Relaxed crystal structures

LuRu3Si2 (P6/mmm), no spin, relaxed in r2SCAN:
{"group": "P6/mmm", "cell": {"a": 5.464, "c": 3.632}, "sites": [["Lu", "1a", 0, 0, 0], ["Ru", "3g", 0.5, 0, 0.5], ["Si", "2c", "1/3", "2/3", 0]]}

Lu3Ru11B4 (P6/mmm), relaxed in r2SCAN:
{"group": "P6/mmm", "cell": {"a": 5.382, "c": 10.153}, "sites": [["Lu", "1a", 0, 0, 0], ["Lu", "2e", 0, 0, 0.3432], ["Ru", "2c", "1/3", "2/3", 0], ["Ru", "3g", 0.5, 0, 0.5], ["Ru", "6i", 0.5, 0, 0.206], ["B", "4h", "1/3", "2/3", 0.3512]]}

Lu3Ru9Be2B4 (P6/mmm), relaxed in r2SCAN:
{"group": "P6/mmm", "cell": {"a": 5.443, "c": 9.291}, "sites": [["Lu", "1a", 0, 0, 0], ["Lu", "2e", 0, 0, 0.3363], ["Be", "2c", "1/3", "2/3", 0], ["Ru", "3g", 0.5, 0, 0.5], ["Ru", "6i", 0.5, 0, 0.1816], ["B", "4h", "1/3", "2/3", 0.3367]]}

Lu3Ru9Ga2B4 (P6/mmm), relaxed in r2SCAN:
{"group": "P6/mmm", "cell": {"a": 5.463, "c": 9.871}, "sites": [["Lu", "1a", 0, 0, 0], ["Lu", "2e", 0, 0, 0.3414], ["Ga", "2c", "1/3", "2/3", 0], ["Ru", "3g", 0.5, 0, 0.5], ["Ru", "6i", 0.5, 0, 0.2038], ["B", "4h", "1/3", "2/3", 0.3479]]}

Lu3Ru9Ge2B4 (P6/mmm), relaxed in r2SCAN:
{"group": "P6/mmm", "cell": {"a": 5.473, "c": 9.78}, "sites": [["Lu", "1a", 0, 0, 0], ["Lu", "2e", 0, 0, 0.3398], ["Ge", "2c", "1/3", "2/3", 0], ["Ru", "3g", 0.5, 0, 0.5], ["Ru", "6i", 0.5, 0, 0.2012], ["B", "4h", "1/3", "2/3", 0.3471]]}

Lu3Ru9Si2B4 (P6/mmm), relaxed in r2SCAN:
{"group": "P6/mmm", "cell": {"a": 5.485, "c": 9.537}, "sites": [["Lu", "1a", 0, 0, 0], ["Lu", "2e", 0, 0, 0.3381], ["Si", "2c", "1/3", "2/3", 0], ["Ru", "3g", 0.5, 0, 0.5], ["Ru", "6i", 0.5, 0, 0.1923], ["B", "4h", "1/3", "2/3", 0.3446]]}
